Relaxed structures from a DFT study of the reaction Si-O + HF → Si-F + H-O of one molecule with one Si-O bond in organosilicate glass (SiCOH) with one methyl group to three Si (modelled as Si30C10O55H30)

They can include metastable forms, forms that only their symmetry keeps from distorting, and reference structures, such as a clean host or a free molecule. Many lattices were held, and may come from another functional. Learned potentials proposed many of the starting structures, and made any amorphous part.

A cell of the film with the gas or its products, at a minimum along the reaction's path (10 C, 1 F, 31 H, 55 O and 30 Si atoms), relaxed in r2SCAN+rVV10:
127
Lattice="11.9512 -0.0943 0.067 -0.0942 12.1278 0.0674 0.0664 0.0679 11.9111" pbc="T T T"
Si 2.643 2.39 0.092
O 2.764 10.542 0.39
O 3.386 1.024 0.55
H 9.111 8.943 0.63
Si 9.524 11.353 0.584
O 8.762 0.577 0.844
Si 8.246 4.902 0.792
O 9.67 5.716 0.767
C 8.508 9.838 0.821
O 8.471 3.29 0.988
O 0.213 6.765 1.056
O 1.951 3.007 1.414
Si 2.887 11.778 1.422
O 11.584 4.153 1.46
O 10.85 11.383 1.546
Si 11.01 5.659 1.645
H 8.054 9.75 1.809
H 6.181 5.054 2.034
O 1.426 12.012 2.071
O 11.673 1.707 2.161
Si 0.548 3.176 2.172
C 7.181 5.481 2.163
H 7.084 6.571 2.163
Si 11.941 0.131 2.385
H 5.134 11.412 2.355
C 4.105 11.255 2.693
H 3.967 10.18 2.852
H 4.121 2.573 3.016
H 9.823 8.567 2.968
H 7.563 5.162 3.138
O 10.629 5.971 3.18
H 5.343 1.31 3.252
H 8.86 11.19 3.269
H 5.781 3 3.454
H 5.097 6.192 3.524
H 11.518 8.493 3.458
H 10.668 10.031 3.487
C 4.981 2.268 3.622
O 0.843 3.661 3.668
C 10.555 8.969 3.673
H 3.964 11.758 3.652
H 8.148 0.53 3.752
H 7.169 11.125 3.769
C 8.141 11.58 3.989
O 11.617 11.963 4.022
C 5.106 6.449 4.583
H 4.745 7.478 4.678
O 2.556 5.272 4.813
Si 10.426 5.725 4.767
O 10.635 2.035 4.947
H 6.139 6.42 4.941
O 9.474 4.424 4.99
Si 1.158 4.497 5.014
Si 11.294 0.591 5.315
Si 4.598 2.304 5.422
O 11.897 5.428 5.383
Si 10.052 8.633 5.401
O 9.752 7.015 5.479
Si 4.009 5.36 5.559
Si 9.586 2.987 5.731
Si 8.637 11.176 5.714
O 3.155 1.645 5.832
O 8.146 2.26 5.753
O 4.59 3.872 5.849
O 8.761 9.545 5.872
O 10.095 11.81 6.119
O 0.646 0.896 6.178
O 1.278 3.467 6.248
O 5.699 1.488 6.286
H 4.237 9.47 6.292
O 11.265 9.004 6.411
Si 1.779 1.969 6.615
Si 7.236 1.336 6.749
O 7.558 11.889 6.713
O 3.801 6.03 7.012
H 4.106 11.058 7.064
O 10.163 3.179 7.223
C 4.259 9.99 7.255
O 1.491 9.497 7.683
H 5.258 9.862 7.684
O 1.315 6.207 7.906
Si 11.841 9.219 7.89
H 6.043 6.431 8.07
O 1.968 1.926 8.225
O 7.468 1.887 8.231
H 7.778 6.167 8.336
Si 2.887 6.29 8.29
Si 2.961 9.341 8.372
O 10.785 5.455 8.465
Si 10.555 3.87 8.608
O 11.14 10.443 8.673
C 6.835 6.439 8.824
O 3.213 7.784 8.809
O 11.509 7.927 8.802
Si 0.041 6.501 8.868
H 4.427 1.413 9.116
O 11.889 3.238 9.238
H 6.939 7.462 9.2
H 5.546 0.069 9.388
O 11.914 0.634 9.45
Si 0.873 2.036 9.429
O 3.167 5.189 9.437
F 9.288 3.756 9.545
Si 6.694 2.203 9.633
O 6.238 3.765 9.648
C 5.258 1.066 9.74
O 2.932 10.138 9.785
Si 11.387 11.304 10.019
Si 6.48 5.276 10.198
O 0.453 6.26 10.418
H 4.897 0.957 10.763
O 7.755 1.924 10.82
O 1.614 2.158 10.854
O 0.604 10.737 10.86
O 10.062 11.401 10.93
Si 3.656 5.133 10.982
O 5.146 5.736 11.053
Si 2.001 9.967 11.092
O 7.69 5.296 11.261
O 10.403 2.236 11.431
O 1.683 8.418 11.419
O 3.73 3.585 11.47
Si 1.267 6.889 11.674
H 10.875 2.982 11.831
O 2.603 5.982 11.895
Si 8.871 2.068 11.963
H 7.769 9.92 11.989

A cell of the film after the reaction (10 C, 1 F, 31 H, 55 O and 30 Si atoms), relaxed in r2SCAN+rVV10:
127
Lattice="11.9512 -0.0943 0.067 -0.0942 12.1278 0.0674 0.0664 0.0679 11.9111" pbc="T T T"
Si 2.647 2.388 0.091
O 2.761 10.544 0.386
O 3.391 1.023 0.552
H 9.097 8.953 0.627
Si 9.518 11.36 0.595
Si 8.258 4.916 0.778
O 9.684 5.726 0.757
C 8.497 9.848 0.828
O 8.762 0.588 0.855
O 8.477 3.305 0.977
O 0.228 6.767 1.065
O 1.953 3.004 1.413
Si 2.883 11.778 1.42
O 11.59 4.156 1.457
Si 11.019 5.662 1.642
O 10.843 11.383 1.558
H 8.048 9.752 1.817
H 6.189 5.074 2.014
C 7.189 5.502 2.143
H 7.091 6.592 2.136
O 1.421 12.018 2.062
O 11.67 1.71 2.165
Si 0.55 3.176 2.171
Si 11.938 0.135 2.388
H 5.12 11.371 2.369
C 4.085 11.246 2.702
H 3.918 10.177 2.874
H 4.124 2.555 3.008
H 9.854 8.58 2.967
H 7.569 5.189 3.121
O 10.629 5.97 3.176
H 5.35 1.297 3.253
H 8.856 11.158 3.268
H 5.783 2.989 3.447
H 5.101 6.186 3.52
H 11.537 8.478 3.49
H 10.708 10.027 3.518
C 4.985 2.256 3.617
H 8.199 0.533 3.738
O 0.847 3.662 3.668
C 10.577 8.965 3.691
H 3.949 11.764 3.653
H 7.165 11.161 3.77
C 8.153 11.582 3.984
O 11.626 11.966 4.026
C 5.1 6.449 4.578
H 4.733 7.477 4.665
O 2.545 5.281 4.819
Si 10.416 5.718 4.76
H 6.131 6.427 4.943
O 10.633 2.028 4.952
O 9.466 4.414 4.973
Si 1.152 4.497 5.016
Si 11.295 0.586 5.32
Si 4.595 2.302 5.415
O 11.884 5.42 5.385
Si 10.041 8.621 5.408
O 9.731 7.003 5.47
Si 4.004 5.361 5.554
Si 9.581 2.985 5.726
Si 8.637 11.172 5.711
O 3.151 1.642 5.825
O 8.143 2.256 5.75
O 4.582 3.871 5.835
O 8.75 9.539 5.865
O 10.098 11.798 6.12
O 0.644 0.894 6.186
O 1.277 3.464 6.249
O 5.694 1.491 6.288
H 4.191 9.517 6.266
O 11.239 8.971 6.44
Si 1.779 1.967 6.615
Si 7.232 1.334 6.746
O 7.555 11.886 6.706
O 3.806 6.024 7.012
H 4.081 11.091 7.069
O 10.156 3.192 7.218
C 4.232 10.019 7.238
H 5.237 9.88 7.648
O 1.472 9.506 7.686
O 1.321 6.206 7.913
Si 11.825 9.209 7.91
H 6.04 6.419 8.056
O 1.975 1.922 8.225
O 7.468 1.882 8.229
H 7.776 6.176 8.329
Si 2.895 6.298 8.289
Si 2.948 9.355 8.362
O 10.795 5.451 8.478
Si 10.557 3.866 8.607
O 11.115 10.432 8.688
C 6.829 6.439 8.813
O 3.217 7.798 8.789
O 11.523 7.921 8.839
Si 0.053 6.493 8.885
H 4.426 1.419 9.13
O 11.887 3.22 9.229
H 6.921 7.465 9.186
H 5.545 0.071 9.388
Si 0.879 2.025 9.428
O 3.183 5.206 9.444
O 11.932 0.614 9.454
F 9.291 3.75 9.546
Si 6.7 2.201 9.633
O 6.248 3.765 9.646
C 5.261 1.068 9.746
O 2.923 10.145 9.78
Si 11.381 11.293 10.03
Si 6.489 5.278 10.191
O 0.471 6.239 10.431
H 4.908 0.956 10.771
O 7.762 1.923 10.819
O 1.619 2.156 10.853
O 0.59 10.709 10.868
O 10.06 11.41 10.943
Si 3.669 5.132 10.989
O 5.162 5.728 11.062
Si 2 9.96 11.092
O 7.709 5.311 11.242
O 10.411 2.234 11.433
O 1.706 8.405 11.416
O 3.735 3.581 11.466
Si 1.284 6.88 11.684
H 10.883 2.983 11.825
O 2.62 5.975 11.911
Si 8.877 2.074 11.963
H 7.754 9.937 12

A cell of the film with the gas or its products, at a minimum along the reaction's path (10 C, 1 F, 31 H, 55 O and 30 Si atoms), relaxed in r2SCAN+rVV10:
127
Lattice="12.0529 -0.1665 0.149 -0.1665 11.8521 0.194 0.1479 0.1981 12.4905" pbc="T T T"
O 10.37 0.084 0.212
H 2.989 3.967 0.505
O 3.852 9.119 0.486
C 8.396 9.466 0.491
H 9.476 9.614 0.518
O 4.245 1.148 0.634
Si 2.671 1.56 0.734
Si 8.77 5.386 0.729
H 7.932 10.33 0.972
O 6.67 2.098 1.121
O 5.726 7.36 1.115
H 8.151 8.586 1.089
C 2.437 3.322 1.198
H 1.378 3.6 1.153
H 10.303 7.245 1.18
O 9.324 2.159 1.411
Si 10.126 0.78 1.646
H 2.857 6.328 1.621
Si 5.477 1.149 1.652
O 7.944 4.347 1.68
Si 4.446 8.195 1.688
O 1.937 0.562 1.819
C 9.758 6.512 1.781
Si 7.916 2.766 1.916
O 5.89 11.503 2.087
H 2.805 3.519 2.21
H 10.489 5.909 2.33
O 11.506 1.102 2.429
C 3.185 7.051 2.373
H 9.147 7.048 2.514
H 2.307 7.603 2.724
O 9.039 11.633 2.698
Si 0.741 0.496 2.91
O 4.982 9.149 2.899
O 4.931 1.703 3.09
H 11.714 7.77 3.113
H 3.598 6.493 3.22
Si 5.763 10.472 3.341
O 0.128 10.822 3.428
O 7.751 2.427 3.48
O 7.254 10.105 3.868
Si 8.6 10.976 4.101
C 11.726 7.938 4.191
O 1.191 1.205 4.287
H 0.664 7.836 4.421
O 4.977 11.266 4.535
Si 4.936 1.013 4.559
H 10.994 7.265 4.649
Si 11.377 9.685 4.618
O 9.775 10.013 4.609
O 8.467 0.342 4.95
Si 7.754 1.799 4.952
O 3.612 1.385 5.345
O 6.189 1.637 5.425
H 6.272 7.672 5.414
H 1.829 3.949 5.596
Si 2.021 1.499 5.654
O 8.503 2.837 5.906
H 6.934 6.122 5.971
H 5.192 6.395 6.024
O 11.867 9.977 6.132
C 6.165 6.878 6.16
C 1.572 3.151 6.299
H 5.495 2.928 6.456
H 0.495 3.196 6.495
O 1.728 0.365 6.771
F 5.021 3.65 6.844
H 12.011 6.638 7.007
H 2.102 3.338 7.237
Si 8.959 3.225 7.4
O 9.762 4.624 7.359
H 0.781 5.443 7.641
Si 11.346 10.091 7.653
C 0.078 6.264 7.802
Si 6.336 7.532 7.866
O 3.214 10.321 7.901
O 10.497 11.448 7.851
O 9.912 2.044 7.979
O 7.785 8.271 8.033
O 10.403 8.832 7.991
O 5.191 8.643 8.172
Si 1.928 11.251 8.195
O 8.112 0.09 8.25
O 7.634 3.332 8.312
H 3.623 4.668 8.41
O 0.621 10.303 8.441
Si 9.658 0.524 8.485
H 0.518 6.958 8.525
Si 10.517 5.467 8.552
Si 9.177 8.204 8.845
Si 4.479 9.916 8.841
O 6.219 6.316 8.943
O 5.458 11.208 8.886
O 9.552 6.654 9.1
H 3.116 6.189 9.174
O 2.427 0.276 9.331
C 3.593 5.22 9.354
Si 6.764 11.847 9.574
Si 7.193 3.006 9.84
O 10.695 4.434 9.784
O 6.642 1.488 9.936
Si 5.306 5.444 9.97
O 9.88 0.446 10.088
H 2.976 4.657 10.062
O 9.052 9.041 10.224
O 6.026 4.015 10.26
O 3.969 9.539 10.326
O 0.239 0.299 10.683
H 1.312 7.998 10.66
Si 1.836 0.239 10.838
O 8.512 3.182 10.774
O 7.234 10.917 10.799
Si 10.022 3.715 11.055
Si 10.927 0.851 11.245
O 6.689 8.414 11.215
Si 7.891 9.516 11.277
O 11.003 2.462 11.375
O 5.283 6.218 11.417
H 2.522 7 11.491
C 1.949 7.93 11.549
O 2.26 1.52 11.719
Si 3.052 9.401 11.656
O 2.137 10.744 11.785
Si 6.412 7.117 12.142
O 9.959 4.765 12.276
O 7.818 6.332 12.294
H 1.291 7.874 12.423

A cell of the film with the gas or its products, at a minimum along the reaction's path (10 C, 1 F, 31 H, 55 O and 30 Si atoms), relaxed in r2SCAN+rVV10:
127
Lattice="12.0529 -0.1665 0.149 -0.1665 11.8521 0.194 0.1479 0.1981 12.4905" pbc="T T T"
O 10.088 0.244 0.218
H 2.344 3.855 0.444
Si 8.649 5.43 0.518
O 3.829 8.898 0.494
H 0.742 3.143 0.707
C 8.374 9.475 0.672
H 9.449 9.609 0.808
O 5.755 7.134 0.901
Si 2.554 1.506 1.043
C 1.771 3.168 1.077
H 7.871 10.319 1.148
O 7.638 4.347 1.197
H 8.061 8.566 1.187
O 6.683 1.922 1.396
H 10.056 7.214 1.428
O 4.089 1.626 1.53
O 9.289 2.358 1.543
H 2.856 6.142 1.593
Si 4.525 7.937 1.606
Si 9.94 0.889 1.69
C 9.4 6.442 1.837
Si 7.826 2.933 1.914
O 1.773 0.449 2.03
O 5.531 11.343 2.017
Si 5.489 1.087 2.068
H 1.759 3.577 2.094
O 11.353 1.069 2.446
C 3.324 6.769 2.357
O 8.952 -0.058 2.537
H 10.006 5.778 2.463
H 8.646 6.911 2.476
O 5.213 8.831 2.781
H 2.534 7.313 2.885
Si 0.483 0.376 3.004
H 3.824 6.109 3.075
Si 5.547 10.307 3.285
H 10.467 7.799 3.398
O 7.746 3.098 3.521
O 11.841 10.538 3.539
O 5.568 1.29 3.689
O 7.011 10.369 4.01
Si 8.323 11.299 4.2
H 11.887 7.536 4.414
C 10.891 7.99 4.38
O 4.415 10.803 4.354
O 0.762 0.989 4.473
Si 11.005 9.777 4.722
Si 4.696 0.451 4.798
O 8.165 0.78 4.878
O 3.302 1.237 4.895
Si 7.854 2.361 4.937
O 9.517 10.455 4.879
H 10.261 7.492 5.125
H 1.59 3.858 5.214
H 6.851 8.321 5.394
Si 1.854 1.441 5.593
H 5.533 7.154 5.58
H 7.215 6.615 5.712
F 6.518 2.655 5.76
O 9.01 3.09 5.785
C 6.526 7.434 5.945
C 1.523 3.181 6.071
O 11.822 9.975 6.114
O 5.432 0.258 6.215
H 0.51 3.257 6.484
H 5.723 1.037 6.701
H 2.223 3.519 6.84
O 1.84 0.517 6.926
H 0.071 7.019 6.892
Si 9.253 3.367 7.352
O 10.023 4.775 7.463
H 0.977 5.691 7.636
Si 11.447 10.158 7.668
C 0.263 6.496 7.834
Si 6.512 7.752 7.751
O 10.672 11.563 7.811
O 10.134 2.16 7.988
O 3.362 10.509 8.045
O 7.838 3.385 8.145
H 3.893 4.496 8.11
O 10.503 8.948 8.133
O 7.926 8.416 8.211
O 5.316 8.774 8.157
O 8.33 0.182 8.338
Si 2.015 11.349 8.316
O 0.746 10.33 8.415
Si 9.883 0.641 8.492
O 6.318 6.344 8.549
H 0.724 7.211 8.52
Si 10.756 5.63 8.648
H 3.232 6.003 8.763
Si 4.632 10.007 8.928
C 3.791 5.098 9.019
Si 9.317 8.301 9.012
O 5.669 11.238 9.111
O 9.724 6.75 9.222
Si 7.159 0.097 9.483
O 2.356 0.301 9.524
Si 7.416 3.126 9.694
H 3.207 4.522 9.743
Si 5.462 5.516 9.652
O 6.83 1.63 9.897
O 11.026 4.577 9.854
O 10.248 0.529 10.058
O 6.268 4.17 10.076
O 9.206 9.101 10.414
O 4.08 9.519 10.366
H 1.512 7.747 10.456
O 8.749 3.307 10.599
O 7.538 11.123 10.946
Si 10.22 3.839 11.039
O 5.357 6.415 11.008
O 6.736 8.643 11.203
O 0.399 0.428 11.268
H 2.761 6.78 11.267
Si 1.792 11.955 11.278
Si 11.022 0.961 11.393
C 2.12 7.661 11.361
Si 8.018 9.643 11.404
O 11.136 2.576 11.477
Si 3.099 9.198 11.616
O 2.062 10.443 11.759
O 7.894 6.436 11.927
Si 6.464 7.199 11.883
O 2.781 1.13 12.013
O 10.022 4.883 12.247
H 1.434 7.503 12.201

A cell of the film after the reaction (10 C, 1 F, 31 H, 55 O and 30 Si atoms), relaxed in r2SCAN+rVV10:
127
Lattice="12.0529 -0.1665 0.149 -0.1665 11.8521 0.194 0.1479 0.1981 12.4905" pbc="T T T"
O 10.155 0.169 0.22
H 2.345 3.903 0.537
Si 8.695 5.404 0.496
O 3.912 8.942 0.524
C 8.344 9.489 0.624
H 9.415 9.653 0.752
H 0.733 3.238 0.859
O 5.835 7.186 0.942
Si 2.495 1.53 1.049
O 7.638 4.331 1.114
H 8.062 8.574 1.148
H 7.818 10.32 1.1
C 1.78 3.217 1.178
O 6.628 1.937 1.388
O 9.247 2.31 1.384
O 4.051 1.556 1.477
H 10.079 7.179 1.495
H 2.93 6.168 1.566
Si 4.589 7.974 1.645
Si 9.923 0.873 1.656
Si 7.821 2.92 1.837
C 9.414 6.39 1.852
O 1.708 0.467 2.026
Si 5.45 1.102 2.088
O 5.542 11.356 2.111
H 1.835 3.592 2.206
C 3.384 6.782 2.35
H 8.613 6.839 2.447
O 8.921 -0.027 2.543
O 11.303 1.1 2.458
H 9.988 5.732 2.514
H 2.584 7.307 2.883
O 5.218 8.861 2.861
Si 0.426 0.39 3.01
H 3.882 6.111 3.057
O 7.851 3.114 3.436
Si 5.586 10.328 3.381
O 11.792 10.544 3.53
H 9.839 7.998 3.621
O 5.504 1.381 3.695
H 11.476 7.528 4.098
O 7.071 10.351 4.061
Si 8.312 11.382 4.232
C 10.588 8.087 4.407
O 0.67 0.982 4.496
O 4.527 10.852 4.51
Si 10.95 9.842 4.747
Si 4.66 0.558 4.837
O 3.195 1.21 4.761
O 8.028 0.848 4.869
Si 7.825 2.455 4.895
O 9.546 10.661 4.975
H 1.479 3.83 5.28
H 10.18 7.617 5.309
H 6.784 8.178 5.414
Si 1.813 1.411 5.577
F 6.507 2.946 5.615
H 5.5 6.984 5.676
O 9.028 3.097 5.755
H 7.197 6.491 5.769
C 6.496 7.301 6.001
C 1.504 3.134 6.124
O 11.838 9.95 6.107
O 5.25 0.739 6.311
H 0.539 3.188 6.639
H 2.279 3.461 6.823
H 5.542 0.049 6.921
O 1.883 0.454 6.889
H 0.129 6.988 6.907
Si 9.283 3.359 7.32
O 10.066 4.761 7.436
H 1.028 5.659 7.658
Si 11.499 10.125 7.673
Si 6.532 7.664 7.798
O 10.164 2.14 7.939
C 0.309 6.462 7.85
O 10.784 11.554 7.869
O 3.414 10.455 8.011
O 7.882 3.392 8.135
O 10.526 8.935 8.129
O 8.389 0.129 8.235
H 3.93 4.435 8.183
O 7.95 8.364 8.189
O 5.32 8.673 8.212
Si 2.065 11.305 8.29
O 0.815 10.261 8.396
Si 9.92 0.629 8.462
H 0.76 7.175 8.544
Si 10.793 5.593 8.64
O 6.372 6.29 8.652
H 3.283 5.968 8.799
Si 4.675 9.965 8.913
O 5.744 11.2 8.861
Si 9.343 8.266 8.998
C 3.824 5.058 9.078
O 9.767 6.721 9.214
Si 7.199 0.058 9.353
O 2.424 0.256 9.498
Si 7.452 3.079 9.67
Si 5.494 5.449 9.727
O 6.869 1.574 9.806
H 3.22 4.504 9.804
O 11.044 4.519 9.833
O 10.153 0.55 10.057
O 6.296 4.092 10.11
H 1.693 7.835 10.368
O 9.211 9.07 10.396
O 4.184 9.655 10.41
O 8.776 3.246 10.594
O 7.478 11.055 10.831
Si 10.247 3.784 11.027
O 0.361 0.318 11.094
O 5.392 6.325 11.105
O 6.729 8.588 11.163
Si 1.786 11.965 11.241
H 2.883 6.855 11.251
C 2.238 7.735 11.313
Si 11.017 0.91 11.361
Si 7.997 9.608 11.353
O 11.17 2.523 11.474
Si 3.193 9.271 11.645
O 2.144 10.502 11.812
O 7.957 6.46 11.93
Si 6.503 7.173 11.915
O 2.626 1.235 11.986
H 1.496 7.571 12.102
O 10.06 4.851 12.219

A cell of the film after the gas was taken out (10 C, 30 H, 55 O and 30 Si atoms), relaxed in r2SCAN+rVV10:
125
Lattice="12.0529 -0.1665 0.149 -0.1665 11.8521 0.194 0.1479 0.1981 12.4905" pbc="T T T"
O 10.401 0.078 0.217
H 2.958 3.967 0.528
O 3.839 9.131 0.503
C 8.372 9.468 0.511
H 9.451 9.626 0.552
O 4.244 1.158 0.655
Si 2.667 1.555 0.728
Si 8.756 5.381 0.733
H 7.895 10.326 0.988
O 6.669 2.094 1.139
O 5.7 7.346 1.099
H 8.127 8.584 1.104
C 2.412 3.309 1.212
H 1.351 3.578 1.172
H 10.273 7.259 1.19
O 9.327 2.143 1.405
H 2.833 6.343 1.635
Si 10.127 0.765 1.652
Si 5.472 1.156 1.68
O 7.948 4.335 1.688
Si 4.44 8.197 1.694
O 1.912 0.536 1.776
C 9.73 6.52 1.785
Si 7.924 2.753 1.928
O 5.875 11.505 2.108
H 2.78 3.495 2.226
H 10.462 5.921 2.337
C 3.17 7.064 2.385
O 11.496 1.083 2.458
H 9.111 7.05 2.516
H 2.299 7.627 2.734
O 9.029 11.605 2.678
Si 0.747 0.47 2.899
O 5.008 9.132 2.903
O 4.932 1.713 3.117
H 11.736 7.734 3.132
H 3.578 6.504 3.233
Si 5.737 10.479 3.366
O 0.134 10.797 3.422
O 7.781 2.415 3.489
O 7.227 10.152 3.925
Si 8.615 10.971 4.102
C 11.748 7.915 4.209
O 1.25 1.172 4.26
H 0.69 7.826 4.439
O 4.885 11.25 4.526
Si 4.953 1.011 4.588
Si 11.378 9.664 4.611
O 9.772 9.963 4.568
H 11.023 7.24 4.675
O 8.591 0.352 4.953
Si 7.793 1.77 4.959
O 3.645 1.446 5.385
O 6.257 1.517 5.41
H 6.309 7.778 5.426
Si 2.042 1.487 5.643
H 1.745 3.932 5.583
O 8.523 2.833 5.906
H 6.953 6.202 5.918
H 5.208 6.499 5.969
C 6.189 6.955 6.138
O 11.848 9.985 6.127
C 1.51 3.122 6.28
H 0.428 3.121 6.452
O 1.754 0.344 6.75
H 12.001 6.655 7.009
H 2 3.331 7.237
Si 8.949 3.229 7.402
O 9.752 4.631 7.374
H 0.774 5.454 7.629
Si 11.348 10.104 7.653
C 0.072 6.275 7.799
Si 6.353 7.549 7.868
O 3.224 10.303 7.907
O 10.515 11.469 7.864
O 9.899 2.058 8.011
O 10.405 8.848 8.006
O 7.793 8.293 8.058
O 5.192 8.632 8.202
Si 1.942 11.243 8.186
O 8.124 0.078 8.258
O 7.612 3.345 8.3
H 3.674 4.653 8.341
O 0.63 10.301 8.432
Si 9.664 0.53 8.498
H 0.517 6.963 8.526
Si 10.515 5.475 8.558
O 6.238 6.296 8.906
Si 9.187 8.217 8.865
Si 4.486 9.915 8.856
O 5.465 11.205 8.89
H 3.13 6.158 9.099
O 9.556 6.665 9.11
O 2.439 0.277 9.317
C 3.622 5.198 9.29
Si 6.772 11.844 9.577
Si 7.198 3.007 9.834
O 10.709 4.449 9.794
O 6.652 1.488 9.934
Si 5.319 5.444 9.946
H 2.995 4.618 9.976
O 9.882 0.445 10.102
O 9.064 9.046 10.249
O 6.027 4.013 10.257
O 3.977 9.55 10.344
O 0.252 0.326 10.665
H 1.316 8.018 10.651
Si 1.848 0.25 10.825
O 8.519 3.192 10.759
O 7.234 10.918 10.807
Si 10.026 3.723 11.057
Si 10.937 0.857 11.249
O 6.694 8.41 11.211
Si 7.891 9.519 11.29
O 11.002 2.469 11.382
O 5.271 6.231 11.38
H 2.526 7.011 11.474
C 1.949 7.939 11.542
O 2.288 1.532 11.697
Si 3.048 9.412 11.666
O 2.131 10.754 11.779
Si 6.401 7.113 12.131
O 9.953 4.77 12.28
O 7.794 6.309 12.293
H 1.288 7.869 12.412

A cell of the film with the gas or its products, at a minimum along the reaction's path (10 C, 1 F, 31 H, 55 O and 30 Si atoms), relaxed in r2SCAN+rVV10:
127
Lattice="11.9512 -0.0943 0.067 -0.0942 12.1278 0.0674 0.0664 0.0679 11.9111" pbc="T T T"
O 2.669 5.803 0.119
Si 2.815 2.305 0.193
Si 9.588 11.666 0.301
O 3.036 10.569 0.406
O 8.74 3.545 0.565
Si 8.415 5.133 0.628
C 7.916 10.974 0.582
O 3.533 0.997 0.822
O 9.799 5.978 0.829
H 7.979 9.923 0.877
O 1.888 2.955 1.328
O 0.408 6.756 1.274
H 7.362 11.532 1.342
O 11.578 4.193 1.472
Si 2.82 11.736 1.506
O 10.576 11.448 1.592
Si 11.105 5.709 1.742
O 1.222 11.953 1.689
H 6.301 4.926 1.825
C 7.239 5.467 1.992
O 11.589 1.717 2.123
Si 0.51 3.155 2.115
H 7.009 6.534 2.06
Si 11.834 0.134 2.284
H 4.323 2.548 3.05
H 7.659 5.142 2.95
H 9.809 8.528 3.047
H 4.656 11.047 3.001
C 3.575 11.191 3.087
H 5.335 1.104 3.195
O 10.688 5.885 3.293
H 3.131 10.221 3.341
H 8.704 10.896 3.342
H 11.537 8.422 3.409
H 6.037 2.701 3.459
C 5.14 2.09 3.619
O 0.887 3.557 3.625
H 10.706 9.964 3.55
C 10.597 8.895 3.712
H 5.498 5.909 3.813
H 8.184 0.322 3.862
H 3.369 11.875 3.914
O 11.72 11.955 3.936
H 7.092 10.994 4.063
C 8.119 11.373 4.131
H 4.831 7.253 4.74
O 2.753 4.992 4.775
C 5.278 6.257 4.825
Si 10.609 5.613 4.888
Si 1.306 4.305 4.987
O 10.836 1.961 5.156
O 9.673 4.321 5.2
Si 11.454 0.465 5.307
Si 4.784 2.094 5.422
O 0.165 5.397 5.352
H 6.225 6.348 5.368
Si 10.231 8.528 5.472
O 9.976 6.91 5.619
Si 4.126 5.108 5.659
O 3.341 1.432 5.821
Si 8.781 11.022 5.818
O 8.347 2.146 5.91
O 4.786 3.645 5.91
Si 9.78 2.892 5.959
O 8.943 9.401 6.022
O 0.853 0.642 6.121
O 10.268 11.648 6.072
O 5.9 1.254 6.244
O 1.429 3.234 6.193
H 4.514 8.916 6.428
O 11.521 8.917 6.38
Si 1.946 1.745 6.575
Si 7.398 1.203 6.841
O 7.803 11.779 6.891
H 4.304 10.575 7.009
O 3.73 5.659 7.121
C 4.489 9.542 7.325
O 10.274 3.086 7.483
Si 0.099 9.104 7.825
O 1.714 9.157 7.774
H 5.478 9.504 7.792
O 1.307 5.9 8.141
H 5.867 6.599 8.063
O 2.114 1.674 8.182
H 7.633 6.547 8.236
O 7.456 1.812 8.322
Si 2.894 5.96 8.443
Si 3.173 8.991 8.474
O 11.475 10.32 8.637
O 11.534 7.726 8.733
C 6.689 6.692 8.775
H 5.026 0.585 8.91
Si 10.711 3.604 8.947
O 10.78 5.224 8.958
O 3.317 7.435 8.957
Si 0.058 6.346 9.084
H 6.694 7.711 9.175
H 4.166 2.078 9.267
O 0.242 3.181 9.265
Si 1.135 1.853 9.466
O 6.478 3.957 9.544
O 0.126 0.61 9.568
C 4.985 1.438 9.595
Si 6.584 2.326 9.599
O 3.251 4.896 9.61
O 3.223 9.85 9.852
O 9.652 3.102 10.039
Si 11.65 11.101 10.034
Si 6.559 5.47 10.132
H 4.757 1.045 10.588
O 0.56 6.353 10.623
O 2.013 1.963 10.807
H 8.602 7.284 10.811
F 8.818 8.203 10.754
O 0.898 10.567 10.843
O 7.454 1.964 10.928
O 10.3 11.034 10.899
Si 3.796 5.022 11.137
O 5.261 5.707 11.114
O 7.886 5.689 11.088
Si 2.297 9.848 11.176
Si 8.937 2.467 11.34
H 7.417 11.085 11.556
O 3.962 3.517 11.723
O 1.988 8.352 11.689
O 9.753 1.218 11.909
Si 1.446 6.857 11.876
